Relaxed surfaces of Mg2FeH6 (Fm-3m)

Miller indices refer to the conventional cell with roughly a = 6.4 Å. A slab's termination, or an adsorbate's site, needn't be the most stable one. Unless it was free, the lattice is the bulk crystal's, which may come from another functional.

A (111) slab (3 Fe, 18 H and 6 Mg atoms), relaxed in r2SCAN:
27
Lattice="4.4962 0 0 -2.2481 3.8938 0 0 0 23.4978" pbc="T T F"
H 0 1.233 7.116
H -1.18 3.277 7.116
H 1.18 3.277 7.116
Mg 2.248 1.298 7.396
Fe 0 0 8.072
H 1.084 0.626 8.983
H 3.412 0.626 8.983
Mg 0 2.596 8.97
H 2.248 2.642 8.983
Mg 0 0 10.841
H -1.091 1.966 10.855
H 1.091 1.966 10.855
H 0 3.855 10.855
Fe 0 2.596 11.749
H 0 1.336 12.643
H -1.091 3.226 12.643
H 1.091 3.226 12.643
Mg 2.248 1.298 12.657
H 1.164 0.672 14.514
H 3.332 0.672 14.514
H 2.248 2.549 14.514
Mg 0 2.596 14.528
Fe 2.248 1.298 15.426
Mg 0 0 16.102
H 2.248 0.065 16.382
H 1.18 1.915 16.382
H 3.316 1.915 16.382

A (331) slab (8 Fe, 48 H and 16 Mg atoms), relaxed in r2SCAN:
72
Lattice="4.4962 0 0 2.2481 9.7992 0 0 0 26.658" pbc="T T F"
H 3.306 9.64 7.189
H 5.687 9.64 7.189
H 4.496 1.566 7.857
Mg 2.248 1.52 8.043
Fe 4.496 0.077 8.318
H 2.248 8.323 8.523
H 1.184 3.434 8.58
H 3.312 3.434 8.58
Mg 4.496 8.567 8.646
H 2.248 5.136 9.293
H 1.094 0.319 9.385
H 3.402 0.319 9.385
Mg 4.496 4.987 9.55
Fe 2.248 3.634 9.703
Mg 4.496 2.058 10.034
H 3.422 6.957 9.985
H 5.571 6.957 9.985
H 2.248 2.133 10.064
Mg 2.248 8.767 10.735
H 1.167 3.843 10.789
H 3.33 3.843 10.789
H 4.496 8.719 10.77
Fe 4.496 7.209 11.075
Mg 2.248 5.689 11.49
H 4.496 5.722 11.493
H 1.093 0.767 11.567
H 3.403 0.767 11.567
H 3.41 7.47 12.148
H 5.583 7.47 12.148
Mg 2.248 2.569 12.247
H 4.496 2.516 12.264
Fe 4.496 1.014 12.629
H 1.153 4.404 12.972
H 3.343 4.404 12.972
H 2.248 9.304 12.976
Mg 4.496 9.29 12.957
H 1.095 1.27 13.686
H 3.401 1.27 13.686
H 2.248 6.168 13.682
Mg 4.496 6.182 13.701
Fe 2.248 4.66 14.029
Mg 4.496 3.104 14.411
H 2.248 3.158 14.394
H 3.41 8.002 14.51
H 5.583 8.002 14.51
H 1.155 4.906 15.091
H 3.341 4.906 15.091
Mg 2.248 9.784 15.168
H 4.496 9.75 15.165
Fe 4.496 8.264 15.583
H 1.081 1.83 15.869
H 3.415 1.83 15.869
Mg 2.248 6.705 15.923
H 4.496 6.753 15.888
H 4.496 3.54 16.594
Mg 2.248 3.616 16.624
H 3.422 8.516 16.673
H 5.571 8.516 16.673
Fe 4.496 2.04 16.955
Mg 2.248 0.686 17.108
H 3.342 5.354 17.273
H 5.65 5.354 17.273
H 4.496 0.537 17.365
Mg 4.496 6.905 18.012
H 1.064 2.239 18.078
H 3.433 2.239 18.078
H 2.248 7.15 18.135
Fe 2.248 5.597 18.34
Mg 4.496 4.153 18.615
H 2.248 4.107 18.802
H 3.306 5.832 19.469
H 5.687 5.832 19.469
